Relaxed structures from a DFT study of interstitial H in amorphous In-Ga-Sn oxide (In:Ga:Sn = 4:1:1)

They can include metastable forms and reference structures, such as a clean host or a free molecule. Learned potentials proposed many of the starting structures, and made any amorphous part.

A periodic cell (Ga10HIn40O95Sn10, charge +1), relaxed in r2SCAN:
156
Lattice="12.5766 0 0 0 12.5766 0 0 0 12.5766" pbc="T T T"
O 0.879 5.616 0.008
O 3.476 4.144 0.232
Sn 1.18 0.613 0.723
O 0.916 2.808 0.693
In 10.213 5.57 0.869
O 10.837 9.93 0.949
O 8.822 7.357 0.961
O 10.406 3.457 1.125
Ga 4.513 7.529 1.07
In 2.147 9.983 1.146
O 11.719 0.97 1.208
O 8.307 1.671 1.155
O 5.409 1.964 1.234
Ga 0.858 7.216 1.177
O 6.267 8.301 1.164
O 3.002 1.003 1.337
O 7.371 4.668 1.252
O 11.558 7.085 1.322
O 5.298 11.493 1.279
In 5.322 4.051 1.451
Sn 1.877 4.412 1.524
Sn 7.678 12.358 1.772
In 11.396 11.617 1.861
O 2.343 6.326 1.993
O 3.887 9.066 2.002
O 5.125 6.121 2.142
Ga 5.806 9.897 2.082
O 7.73 10.381 2.122
O 1.136 11.561 2.064
In 10.216 8.471 2.222
In 7.336 6.627 2.298
O 0.993 8.656 2.37
In 11.848 2.658 2.51
In 8.613 3.317 2.524
In 4.541 0.514 2.659
O 9.486 12.276 2.72
O 3.394 3.869 2.788
O 9.359 5.33 2.858
O 0.34 4.428 3.007
O 6.574 0.292 3.407
O 0.698 1.465 3.547
O 8.659 8.12 3.529
In 3.602 6.25 3.737
O 6.927 3.155 3.808
O 10.136 2.298 3.896
O 5.804 9.968 3.91
O 11.178 9.127 4.048
O 11.68 11.683 3.99
H 11.305 10.108 4.142
O 3.408 11.861 4.073
In 1.213 11.955 4.144
In 7.944 10.056 4.243
O 7.037 6.317 4.4
In 0.49 8.237 4.395
In 3.824 9.809 4.509
Sn 10.09 0.262 4.584
Ga 3.53 3.359 4.559
In 9.383 6.399 4.622
O 4.293 1.707 4.726
O 1.779 6.527 4.789
O 4.615 4.814 4.929
O 11.543 6.542 4.915
O 4.314 7.823 4.878
Sn 0.399 5.106 5.02
O 1.694 9.906 4.973
In 6.529 1.441 5.226
Sn 6.626 4.543 5.221
O 1.898 3.677 5.373
In 0.517 2.146 5.487
O 9.065 11.367 5.522
O 11.601 3.731 5.816
O 8.742 4.461 5.751
O 8.654 1.356 5.856
Ga 9.832 2.9 5.926
In 6.061 7.646 5.921
O 7.419 9.181 5.975
O 1.468 0.308 6.099
O 11.337 1.046 6.071
In 3.668 0.122 6.185
O 9.232 7.129 6.521
O 6.217 3.134 6.584
O 0.447 8.185 6.647
O 5.732 0.162 6.732
O 3.547 10.61 6.7
O 6.43 5.755 6.974
In 11.318 7.172 7.089
Sn 1.727 9.619 7.124
O 0.459 5.497 7.158
O 0.11 10.813 7.356
O 3.104 8.145 7.484
In 8.65 12.331 7.456
Sn 12.508 0.284 7.632
O 3.451 4.548 7.658
In 8.559 5.478 7.711
In 2.312 6.299 7.656
O 0.602 2.332 7.837
In 8.345 8.869 7.765
O 9.872 2.995 7.939
O 6.083 8.436 7.95
In 11.788 4.008 8.162
Sn 5.499 4.3 8.168
O 10.451 8.777 8.221
O 10.644 12.167 8.241
O 3.202 0.669 8.278
In 4.525 9.716 8.344
In 2.734 2.715 8.472
O 10.541 5.747 8.478
Ga 11.225 10.38 8.478
In 5.471 0.698 8.832
O 7.631 1.027 8.81
O 8.312 10.722 8.788
O 4.852 2.661 9.023
O 7.486 4.214 9.074
O 8.139 7.157 9.065
Ga 8.492 2.609 9.167
O 2.139 9.912 9.27
O 0.582 12.57 9.478
O 5.048 5.643 9.615
O 4.729 11.405 9.585
In 6.126 7.418 9.803
O 2.055 6.671 9.975
In 2.519 11.932 10.043
O 12.504 4.445 10.085
O 4.517 8.664 10.137
In 9.882 7.021 10.189
O 11.523 10.492 10.259
O 2.582 3.496 10.417
O 11.85 7.393 10.676
Ga 0.46 6.028 10.814
Sn 2.694 8.586 10.838
Ga 11.801 12.303 10.837
In 8.659 10.89 10.901
O 11.63 1.669 10.95
In 3.588 5.283 11.02
O 5.153 0.79 11.142
O 8.54 2.623 11.052
In 0.722 2.814 11.102
O 9.395 8.832 11.322
O 2.114 1.031 11.421
O 6.899 9.726 11.373
In 7.561 4.763 11.5
O 9.554 5.396 11.479
O 6.896 6.769 11.595
O 10.034 12.29 11.6
In 5.359 11.204 11.705
O 5.846 3.641 11.789
In 11.636 9.159 11.796
O 3.177 10.465 11.845
In 6.824 1.736 12.071
O 3.636 7.154 12.113
In 3.826 2.079 12.163
O 0.326 11.685 12.232
In 10.068 1.75 12.346
Ga 7.73 8.295 12.309
O 1.174 8.588 12.278
O 7.382 12.224 12.294

A periodic cell (Ga10HIn40O95Sn10, charge +1), relaxed in HSE06:
156
Lattice="12.5766 0 0 0 12.5766 0 0 0 12.5766" pbc="T T T"
O 0.882 5.604 0.004
O 3.467 4.11 0.204
Sn 1.173 0.604 0.712
O 0.931 2.795 0.688
In 10.212 5.566 0.885
O 8.812 7.363 0.959
O 10.866 9.928 0.951
O 10.412 3.457 1.133
Ga 4.524 7.537 1.059
O 11.728 0.958 1.215
O 8.317 1.694 1.171
O 5.393 1.976 1.246
Ga 0.859 7.2 1.173
O 6.275 8.308 1.171
In 2.151 9.968 1.151
O 7.356 4.685 1.281
O 11.557 7.065 1.336
O 5.261 11.483 1.286
O 2.987 0.965 1.352
In 5.308 4.065 1.434
Sn 1.877 4.396 1.522
Sn 7.697 12.383 1.801
In 11.402 11.614 1.878
O 2.337 6.296 1.989
O 3.889 9.056 1.993
O 5.115 6.127 2.132
Ga 5.804 9.908 2.089
O 1.131 11.549 2.056
In 10.22 8.464 2.203
O 7.717 10.416 2.162
In 7.336 6.638 2.304
O 1.012 8.635 2.361
In 11.844 2.643 2.515
In 8.617 3.327 2.537
In 4.538 0.507 2.67
O 9.502 12.3 2.724
O 3.394 3.843 2.758
O 9.358 5.331 2.861
O 0.345 4.4 3.006
O 6.566 0.316 3.402
O 8.676 8.123 3.522
O 0.676 1.451 3.562
In 3.597 6.269 3.729
O 6.963 3.153 3.84
O 10.145 2.293 3.905
O 5.796 9.969 3.918
O 11.2 9.119 4.005
O 11.678 11.674 3.993
H 11.312 10.094 4.121
O 3.404 11.858 4.087
In 1.212 11.957 4.136
In 7.935 10.043 4.256
O 7.038 6.318 4.399
In 0.496 8.237 4.383
Ga 3.528 3.359 4.534
In 3.831 9.814 4.532
Sn 10.1 0.264 4.592
In 9.383 6.403 4.619
O 4.286 1.707 4.716
O 1.758 6.526 4.743
O 4.618 4.815 4.881
O 11.538 6.522 4.919
O 4.319 7.827 4.881
Sn 0.4 5.105 5.013
O 1.707 9.9 4.967
In 6.528 1.45 5.233
Sn 6.621 4.552 5.218
O 1.893 3.676 5.346
In 0.517 2.149 5.489
O 9.048 11.382 5.511
O 11.61 3.729 5.82
O 8.736 4.465 5.761
O 8.664 1.355 5.862
Ga 9.829 2.908 5.932
In 6.055 7.641 5.931
O 7.433 9.146 5.975
O 1.469 0.31 6.091
O 11.353 1.031 6.069
In 3.659 0.117 6.184
O 9.239 7.122 6.514
O 6.196 3.15 6.568
O 0.407 8.217 6.609
O 5.704 0.187 6.726
O 3.542 10.595 6.713
O 6.416 5.754 6.971
In 11.312 7.176 7.077
Sn 1.726 9.598 7.108
O 0.473 5.505 7.155
O 0.152 10.818 7.385
O 3.063 8.119 7.492
In 8.684 12.34 7.463
Sn 12.527 0.285 7.624
O 3.462 4.532 7.65
In 8.56 5.488 7.701
In 2.32 6.266 7.71
O 0.606 2.332 7.826
In 8.349 8.881 7.767
O 9.883 3 7.944
O 6.06 8.452 7.946
In 11.794 4.019 8.156
Sn 5.503 4.286 8.164
O 10.453 8.797 8.188
O 10.669 12.159 8.22
O 3.198 0.671 8.273
In 4.495 9.714 8.373
In 2.74 2.708 8.473
O 10.54 5.76 8.47
Ga 11.248 10.38 8.476
In 5.471 0.696 8.827
O 7.632 1.035 8.782
O 8.325 10.732 8.785
O 4.856 2.652 9.014
O 7.487 4.217 9.044
O 8.14 7.17 9.049
Ga 8.489 2.616 9.164
O 2.171 9.907 9.276
O 0.582 0.008 9.473
O 5.034 5.616 9.615
O 4.722 11.416 9.601
In 6.112 7.383 9.761
O 2.042 6.67 9.988
In 2.511 11.934 10.034
O 12.472 4.445 10.091
O 4.517 8.632 10.134
In 9.864 7.012 10.195
O 11.541 10.492 10.256
O 2.532 3.536 10.37
O 11.82 7.381 10.704
Ga 0.444 6.024 10.818
Ga 11.804 12.31 10.833
Sn 2.704 8.589 10.854
In 8.655 10.896 10.899
O 11.65 1.67 10.989
O 8.54 2.616 11.049
In 3.566 5.276 11.018
In 0.724 2.829 11.109
O 5.172 0.799 11.163
O 9.387 8.838 11.313
O 2.133 1.035 11.421
O 6.908 9.779 11.414
In 7.563 4.784 11.54
O 9.536 5.41 11.504
O 6.906 6.791 11.557
O 10.022 12.305 11.555
In 5.358 11.23 11.728
O 5.883 3.651 11.814
In 11.635 9.164 11.785
O 3.18 10.442 11.855
In 6.832 1.749 12.094
O 3.638 7.144 12.111
In 3.829 2.031 12.22
O 0.336 11.7 12.216
In 10.066 1.754 12.344
Ga 7.722 8.306 12.3
O 1.172 8.581 12.27
O 7.388 12.254 12.35

A periodic cell (Ga10HIn40O95Sn10, charge +1), relaxed in r2SCAN:
156
Lattice="12.5766 0 0 0 12.5766 0 0 0 12.5766" pbc="T T T"
O 0.795 5.584 0.014
O 3.435 4.185 0.074
Sn 1.178 0.599 0.691
O 0.886 2.74 0.653
In 10.207 5.469 0.829
O 8.71 7.252 0.85
O 10.802 10.058 0.796
O 10.426 3.384 1.123
Ga 4.538 7.55 1.087
O 7.294 4.561 1.229
O 11.468 7.068 1.193
Ga 0.769 7.176 1.186
O 6.259 8.312 1.199
In 2.174 9.86 1.235
O 11.741 0.753 1.284
O 8.43 1.556 1.294
O 5.486 1.85 1.348
In 5.213 3.93 1.392
Sn 1.83 4.39 1.423
O 5.261 11.277 1.444
O 2.854 0.977 1.779
In 10.078 8.468 1.932
H 2.882 1.934 2.007
O 2.252 6.262 2.023
O 1.152 11.505 2.011
Sn 7.825 12.269 1.964
O 5.08 6.06 2.088
O 3.736 8.824 2.244
In 11.463 11.356 2.232
In 7.322 6.508 2.273
Ga 6.013 9.814 2.321
O 0.828 8.625 2.372
O 7.848 10.291 2.359
In 11.858 2.574 2.483
In 8.592 3.259 2.579
O 3.294 3.546 2.59
In 4.701 0.41 2.713
O 9.305 5.253 2.805
O 0.273 4.444 2.922
O 9.54 12.115 3.009
O 8.715 7.959 3.442
O 6.667 0.205 3.531
O 0.854 1.648 3.546
O 10.89 9.563 3.582
In 3.6 6.403 3.671
O 10.178 2.299 3.91
O 6.947 3.151 3.908
O 5.722 9.562 4.09
O 3.515 11.806 4.101
In 1.389 12.15 4.079
O 11.901 12.004 4.168
In 0.076 8.583 4.304
In 8.85 9.965 4.31
Ga 3.472 3.322 4.431
O 6.969 6.34 4.382
In 3.696 9.683 4.484
In 9.403 6.318 4.582
Sn 10.22 0.353 4.746
O 4.311 1.707 4.701
O 4.553 4.791 4.703
O 11.532 6.694 4.691
O 1.813 6.559 4.83
Sn 0.324 5.216 4.868
O 1.624 9.984 4.883
O 4.162 7.685 5.222
In 6.571 1.461 5.291
O 1.902 3.804 5.319
Sn 6.524 4.595 5.256
In 0.51 2.275 5.479
In 6.19 7.984 5.628
O 11.555 3.879 5.774
O 8.699 4.479 5.751
O 9.445 11.408 5.808
O 8.688 1.394 5.911
O 7.731 9.313 5.876
Ga 9.827 2.963 6.004
O 1.5 0.442 6.09
In 3.727 0.126 6.169
O 11.355 1.26 6.215
O 0.162 8.467 6.413
O 9.303 7.121 6.466
O 6.134 3.152 6.62
O 3.45 10.619 6.697
O 5.797 0.132 6.751
In 2.53 6.319 6.865
O 0.448 5.666 7.039
O 6.429 5.774 7.004
In 11.328 7.213 7.121
Sn 1.619 9.673 7.052
O 0.129 10.943 7.413
O 3.574 4.615 7.514
Sn 0.023 0.4 7.642
O 2.819 8.178 7.615
In 8.745 12.423 7.571
In 8.547 5.524 7.685
O 0.635 2.495 7.784
O 6.064 8.588 7.79
In 8.344 8.97 7.779
O 9.87 3.104 7.993
O 3.334 0.866 8.113
In 11.827 4.146 8.124
In 2.734 2.833 8.223
Sn 5.543 4.316 8.219
O 10.444 8.856 8.214
In 4.405 9.747 8.349
O 10.748 12.317 8.391
O 10.526 5.814 8.505
Ga 11.198 10.471 8.459
In 5.467 0.664 8.827
O 7.631 1.109 8.814
O 8.38 10.788 8.857
O 8.116 7.229 9.011
O 7.509 4.261 9.147
O 4.883 2.7 9.199
Ga 8.521 2.652 9.259
O 2.052 9.946 9.386
O 0.706 0.252 9.483
In 6.087 7.416 9.628
O 4.553 11.428 9.642
O 5.047 5.608 9.676
O 12.476 4.433 10.096
O 1.971 6.741 10.127
O 4.457 8.585 10.05
O 2.555 3.583 10.21
In 9.813 7.024 10.219
O 11.648 10.528 10.217
In 2.37 11.838 10.348
O 11.784 7.402 10.665
Ga 11.809 12.352 10.736
Ga 0.386 6.035 10.81
Sn 2.643 8.591 10.842
O 11.685 1.673 11.029
In 0.797 2.769 11.01
In 3.449 5.484 10.972
In 8.649 10.879 10.98
O 5.368 0.715 11.131
O 8.533 2.585 11.152
In 4.082 2.419 11.29
O 9.344 8.83 11.336
O 6.845 9.732 11.348
O 2.392 1.134 11.544
In 7.501 4.747 11.493
O 9.503 5.357 11.451
O 6.809 6.76 11.487
O 10.04 12.323 11.474
In 11.67 9.185 11.739
O 5.859 3.498 11.82
In 5.341 11.171 11.804
O 0.647 11.774 11.933
O 3.244 10.374 11.981
O 3.609 7.257 12.171
Ga 7.622 8.252 12.239
In 6.893 1.624 12.27
O 1.135 8.592 12.33
In 10.114 1.676 12.396
O 7.437 12.096 12.529

A periodic cell (Ga10HIn40O95Sn10, charge +1), relaxed in HSE06:
156
Lattice="12.5766 0 0 0 12.5766 0 0 0 12.5766" pbc="T T T"
O 0.794 5.584 0.033
O 3.435 4.199 0.081
Sn 1.188 0.616 0.694
O 0.914 2.749 0.651
In 10.179 5.47 0.841
O 10.832 10.045 0.789
O 8.673 7.27 0.85
O 10.437 3.394 1.12
Ga 4.517 7.581 1.134
O 7.258 4.588 1.238
O 11.439 7.056 1.201
Ga 0.746 7.165 1.196
O 6.245 8.328 1.212
In 2.128 9.865 1.228
O 11.764 0.769 1.273
O 8.428 1.601 1.291
O 5.475 1.873 1.349
In 5.197 3.944 1.388
Sn 1.835 4.397 1.436
O 5.307 11.306 1.45
O 2.845 0.984 1.803
In 10.051 8.478 1.906
H 2.869 1.937 2.03
O 1.142 11.515 2.002
Sn 7.847 12.308 1.971
O 5.059 6.083 2.113
O 2.227 6.259 2.062
O 3.691 8.869 2.24
In 11.45 11.38 2.207
In 7.307 6.518 2.29
Ga 6.076 9.849 2.312
O 0.798 8.619 2.362
O 7.896 10.33 2.382
In 11.85 2.574 2.485
In 8.582 3.265 2.589
O 3.292 3.56 2.599
In 4.712 0.425 2.711
O 9.278 5.247 2.801
O 0.29 4.415 2.932
O 9.574 12.196 2.965
O 8.72 7.944 3.433
O 6.679 0.24 3.516
O 0.82 1.637 3.558
O 10.849 9.574 3.553
In 3.594 6.364 3.706
O 10.187 2.305 3.916
O 6.971 3.16 3.938
O 5.748 9.599 4.072
O 3.5 11.806 4.086
In 1.377 12.161 4.058
O 11.896 11.977 4.154
In 0.007 8.585 4.257
In 8.846 9.942 4.322
Ga 3.474 3.307 4.439
O 6.958 6.348 4.401
In 3.707 9.687 4.384
In 9.421 6.314 4.568
O 11.554 6.658 4.614
Sn 10.233 0.357 4.735
O 4.316 1.694 4.684
O 4.562 4.769 4.716
O 1.624 9.954 4.817
Sn 0.325 5.192 4.863
O 1.845 6.48 4.894
O 4.169 7.734 5.153
In 6.583 1.465 5.298
O 1.897 3.767 5.326
Sn 6.529 4.603 5.268
In 0.504 2.258 5.49
In 6.167 8.022 5.618
O 11.567 3.862 5.776
O 8.699 4.482 5.76
O 9.405 11.428 5.764
O 8.708 1.397 5.91
O 7.769 9.251 5.888
Ga 9.824 2.969 6.003
In 3.734 0.105 6.146
O 1.495 0.419 6.079
O 11.376 1.222 6.215
O 0.096 8.478 6.343
O 9.359 7.084 6.449
O 6.129 3.157 6.615
O 5.79 0.138 6.73
O 3.432 10.603 6.689
In 2.47 6.273 6.931
Sn 1.616 9.643 6.897
O 6.425 5.757 7.026
O 0.401 5.666 7.062
In 11.328 7.209 7.151
O 0.201 10.908 7.449
O 3.559 4.602 7.543
Sn 0.055 0.372 7.636
O 2.742 8.165 7.584
In 8.788 12.427 7.57
In 8.546 5.539 7.675
O 0.633 2.479 7.793
O 6.019 8.615 7.774
In 8.336 9.005 7.806
O 9.881 3.09 7.994
O 3.36 0.894 8.054
In 11.812 4.131 8.144
In 2.724 2.821 8.233
Sn 5.543 4.293 8.221
O 10.445 8.868 8.201
In 4.327 9.744 8.38
O 10.784 12.273 8.351
O 10.509 5.806 8.53
Ga 11.259 10.445 8.471
In 5.465 0.654 8.803
O 7.639 1.11 8.777
O 8.379 10.81 8.866
O 8.117 7.253 8.982
O 7.513 4.263 9.136
O 4.901 2.682 9.204
Ga 8.509 2.653 9.25
O 0.717 0.227 9.479
O 2.107 9.921 9.471
In 6.072 7.387 9.559
O 4.544 11.443 9.645
O 5.045 5.583 9.675
O 4.463 8.545 10.044
O 12.503 4.433 10.096
O 2.571 3.563 10.22
O 1.985 6.733 10.169
In 9.786 7.01 10.233
O 11.661 10.527 10.235
In 2.357 11.806 10.391
O 11.758 7.377 10.687
Ga 11.83 12.356 10.748
Ga 0.391 6.035 10.827
Sn 2.674 8.582 10.887
In 0.812 2.784 11.031
In 3.465 5.484 10.988
In 8.66 10.892 10.988
O 5.39 0.714 11.141
O 11.716 1.674 11.051
O 8.53 2.577 11.141
In 4.095 2.405 11.282
O 9.331 8.831 11.323
O 6.821 6.781 11.425
O 6.86 9.79 11.399
In 7.474 4.763 11.495
O 9.465 5.365 11.476
O 10.052 12.34 11.457
O 2.411 1.125 11.557
In 11.67 9.167 11.728
O 5.857 3.501 11.82
In 5.341 11.197 11.82
O 0.666 11.79 11.945
O 3.269 10.363 12.025
O 3.625 7.255 12.199
Ga 7.598 8.26 12.222
In 6.894 1.638 12.283
O 1.13 8.582 12.335
In 10.114 1.697 12.378
O 7.478 12.135 12.558

A periodic cell (Ga10HIn40O95Sn10, charge +1), relaxed in r2SCAN:
156
Lattice="12.5766 0 0 0 12.5766 0 0 0 12.5766" pbc="T T T"
O 0.801 5.572 0.009
O 3.442 4.176 0.098
Sn 1.171 0.588 0.672
O 0.867 2.758 0.673
In 10.194 5.468 0.829
O 8.7 7.256 0.846
O 10.793 10.057 0.788
O 10.418 3.383 1.122
Ga 4.521 7.57 1.099
O 7.288 4.569 1.237
O 11.464 7.062 1.184
Ga 0.766 7.175 1.177
O 6.246 8.336 1.186
In 2.141 9.875 1.21
O 11.738 0.758 1.283
O 8.404 1.565 1.296
O 5.423 1.857 1.292
In 5.214 3.943 1.412
Sn 1.852 4.389 1.446
O 5.267 11.332 1.426
O 2.759 1.095 1.855
In 10.078 8.465 1.925
O 2.25 6.293 2.001
O 1.125 11.504 2.019
Sn 7.782 12.276 1.956
O 5.097 6.096 2.1
O 3.746 8.906 2.202
In 11.437 11.364 2.221
In 7.316 6.525 2.278
Ga 5.971 9.838 2.305
O 0.814 8.63 2.364
O 7.815 10.302 2.351
In 11.863 2.576 2.474
H 2.246 1.526 2.594
In 8.587 3.266 2.582
In 4.643 0.464 2.689
O 3.358 3.819 2.709
O 9.307 5.256 2.809
O 0.288 4.426 2.941
O 9.507 12.119 3.002
O 8.712 7.965 3.432
O 6.619 0.241 3.509
O 0.907 1.636 3.536
O 10.883 9.571 3.577
In 3.596 6.3 3.667
O 10.187 2.3 3.895
O 6.932 3.167 3.908
O 5.711 9.598 4.083
O 3.49 11.808 4.091
O 11.873 12.038 4.147
In 1.353 12.066 4.12
In 0.061 8.568 4.297
In 8.829 9.978 4.288
O 6.986 6.338 4.399
In 3.675 9.665 4.445
Ga 3.501 3.354 4.504
In 9.395 6.328 4.583
Sn 10.19 0.363 4.737
O 4.293 1.713 4.697
O 11.53 6.685 4.687
O 1.819 6.525 4.833
O 4.569 4.815 4.855
Sn 0.319 5.205 4.883
O 1.607 9.966 4.882
O 4.157 7.679 5.155
In 6.555 1.461 5.283
Sn 6.552 4.595 5.29
O 1.898 3.787 5.356
In 0.517 2.256 5.48
In 6.171 8.002 5.594
O 11.559 3.863 5.775
O 8.71 4.475 5.761
O 9.425 11.413 5.797
O 8.679 1.402 5.901
O 7.732 9.304 5.858
Ga 9.832 2.958 6.019
O 1.483 0.423 6.092
In 3.72 0.111 6.158
O 11.351 1.257 6.203
O 0.167 8.449 6.412
O 9.306 7.115 6.472
O 6.152 3.134 6.641
O 5.789 0.126 6.744
O 3.432 10.609 6.691
In 2.532 6.292 6.868
O 0.44 5.659 7.048
O 6.44 5.758 7.04
In 11.326 7.207 7.132
Sn 1.616 9.653 7.074
O 0.117 10.932 7.4
Sn 0.011 0.392 7.645
O 3.558 4.598 7.559
O 2.837 8.158 7.593
In 8.729 12.416 7.564
In 8.547 5.522 7.7
O 0.625 2.478 7.793
O 6.062 8.578 7.767
In 8.34 8.96 7.762
O 9.874 3.09 8
O 3.328 0.857 8.1
In 11.826 4.138 8.13
Sn 5.538 4.298 8.235
O 10.438 8.852 8.21
In 2.72 2.816 8.259
In 4.414 9.744 8.329
O 10.736 12.315 8.381
O 10.523 5.806 8.514
Ga 11.187 10.468 8.45
In 5.455 0.666 8.821
O 7.625 1.103 8.812
O 8.375 10.778 8.846
O 8.114 7.233 9.012
O 4.867 2.69 9.219
O 7.511 4.25 9.161
Ga 8.519 2.643 9.262
O 2.039 9.926 9.367
O 0.705 0.229 9.483
In 6.082 7.406 9.613
O 4.543 11.424 9.628
O 5.048 5.596 9.692
O 4.459 8.585 10.034
O 12.473 4.443 10.096
O 1.978 6.731 10.125
O 2.551 3.561 10.25
In 9.806 7.027 10.225
O 11.634 10.527 10.208
In 2.372 11.821 10.339
O 11.782 7.406 10.656
Ga 11.812 12.346 10.736
Ga 0.387 6.043 10.813
Sn 2.65 8.581 10.832
In 3.45 5.473 10.987
In 8.648 10.881 10.971
O 5.367 0.709 11.12
O 11.703 1.665 11.05
In 0.779 2.81 11.056
O 8.542 2.577 11.151
In 4.079 2.403 11.345
O 9.339 8.834 11.336
O 6.841 9.742 11.336
In 7.492 4.757 11.49
O 9.497 5.356 11.45
O 6.808 6.769 11.478
O 10.042 12.324 11.467
O 2.402 1.099 11.581
In 11.666 9.188 11.731
O 5.862 3.505 11.817
In 5.34 11.176 11.791
O 0.636 11.744 11.936
O 3.236 10.376 11.958
O 3.618 7.259 12.166
Ga 7.608 8.262 12.239
In 6.893 1.63 12.254
O 1.131 8.587 12.316
In 10.107 1.67 12.399
O 7.445 12.106 12.512

A periodic cell (Ga10HIn40O95Sn10, charge +1), relaxed in HSE06:
156
Lattice="12.5766 0 0 0 12.5766 0 0 0 12.5766" pbc="T T T"
O 0.797 5.57 0.025
O 3.441 4.189 0.1
Sn 1.181 0.598 0.675
O 0.898 2.762 0.673
In 10.166 5.467 0.839
O 8.663 7.274 0.848
O 10.819 10.042 0.784
O 10.432 3.391 1.117
Ga 4.507 7.602 1.134
O 7.253 4.593 1.247
O 11.435 7.048 1.191
Ga 0.742 7.16 1.188
O 6.233 8.359 1.197
In 2.1 9.87 1.207
O 11.762 0.77 1.272
O 8.405 1.612 1.294
O 5.413 1.878 1.293
In 5.199 3.956 1.407
O 5.289 11.348 1.435
Sn 1.857 4.392 1.457
O 2.749 1.071 1.878
In 10.057 8.47 1.903
O 2.22 6.284 2.038
O 1.112 11.502 2.01
Sn 7.812 12.318 1.968
O 5.08 6.12 2.119
O 3.693 8.923 2.207
In 11.428 11.382 2.199
In 7.302 6.532 2.294
Ga 6.035 9.875 2.301
O 0.781 8.619 2.357
O 7.86 10.345 2.381
In 11.862 2.572 2.472
H 2.237 1.507 2.607
In 8.582 3.272 2.594
In 4.655 0.476 2.689
O 3.36 3.817 2.706
O 9.281 5.252 2.804
O 0.306 4.395 2.95
O 9.545 12.196 2.961
O 8.717 7.952 3.425
O 6.633 0.275 3.495
O 0.887 1.619 3.542
O 10.847 9.578 3.553
In 3.592 6.288 3.691
O 10.201 2.305 3.896
O 6.959 3.176 3.938
O 5.731 9.625 4.066
O 3.479 11.809 4.083
O 11.869 12.009 4.136
In 1.344 12.071 4.102
In 0.001 8.569 4.259
In 8.831 9.954 4.303
O 6.977 6.348 4.416
In 3.686 9.672 4.363
Ga 3.504 3.346 4.502
In 9.411 6.324 4.572
O 11.549 6.651 4.617
Sn 10.206 0.369 4.727
O 4.298 1.706 4.679
O 4.578 4.803 4.85
O 1.608 9.942 4.831
Sn 0.321 5.184 4.877
O 1.849 6.457 4.888
O 4.165 7.723 5.1
In 6.567 1.469 5.29
Sn 6.553 4.606 5.299
O 1.895 3.756 5.354
In 0.516 2.24 5.484
In 6.152 8.036 5.589
O 11.573 3.847 5.776
O 8.71 4.48 5.771
O 9.387 11.434 5.756
O 8.701 1.407 5.897
O 7.764 9.249 5.87
Ga 9.833 2.965 6.019
In 3.727 0.095 6.138
O 1.479 0.402 6.082
O 11.374 1.224 6.2
O 0.108 8.458 6.35
O 9.356 7.083 6.456
O 6.145 3.143 6.634
O 5.783 0.137 6.724
O 3.417 10.598 6.69
In 2.48 6.252 6.923
Sn 1.613 9.627 6.937
O 0.399 5.658 7.064
O 6.435 5.744 7.061
In 11.325 7.203 7.157
O 0.181 10.902 7.435
Sn 0.042 0.369 7.638
O 3.546 4.588 7.58
O 2.766 8.144 7.568
In 8.77 12.422 7.563
In 8.546 5.536 7.69
O 0.626 2.466 7.799
O 6.02 8.606 7.756
In 8.333 8.993 7.787
O 3.354 0.888 8.043
O 9.885 3.08 8.001
In 11.815 4.125 8.145
Sn 5.538 4.279 8.236
O 10.439 8.865 8.193
In 2.713 2.807 8.268
O 10.77 12.279 8.343
In 4.341 9.743 8.364
O 10.508 5.8 8.534
Ga 11.239 10.448 8.461
In 5.452 0.659 8.801
O 7.631 1.106 8.774
O 8.381 10.8 8.853
O 8.115 7.255 8.985
O 4.882 2.676 9.223
O 7.514 4.254 9.152
Ga 8.509 2.645 9.253
O 2.09 9.902 9.44
O 0.713 0.208 9.479
In 6.068 7.379 9.548
O 4.53 11.441 9.635
O 5.046 5.574 9.691
O 4.464 8.548 10.031
O 12.496 4.443 10.094
O 1.988 6.724 10.165
In 9.779 7.014 10.238
O 11.642 10.526 10.225
O 2.563 3.54 10.26
In 2.354 11.789 10.379
O 11.755 7.382 10.678
Ga 11.829 12.35 10.746
Ga 0.389 6.044 10.829
Sn 2.674 8.573 10.872
In 3.463 5.474 11
In 8.657 10.894 10.979
O 5.389 0.71 11.13
O 11.731 1.667 11.07
O 8.537 2.565 11.14
In 0.789 2.826 11.077
In 4.089 2.39 11.339
O 9.325 8.835 11.323
O 6.817 6.792 11.421
O 6.855 9.801 11.386
In 7.462 4.776 11.49
O 9.456 5.364 11.474
O 10.051 12.341 11.453
O 2.421 1.086 11.596
In 11.664 9.172 11.722
O 5.861 3.507 11.818
In 5.336 11.202 11.81
O 0.652 11.758 11.943
O 3.254 10.362 12
O 3.63 7.257 12.192
Ga 7.585 8.272 12.223
In 6.894 1.643 12.268
O 1.124 8.575 12.321
In 10.107 1.691 12.381
O 7.478 12.144 12.549
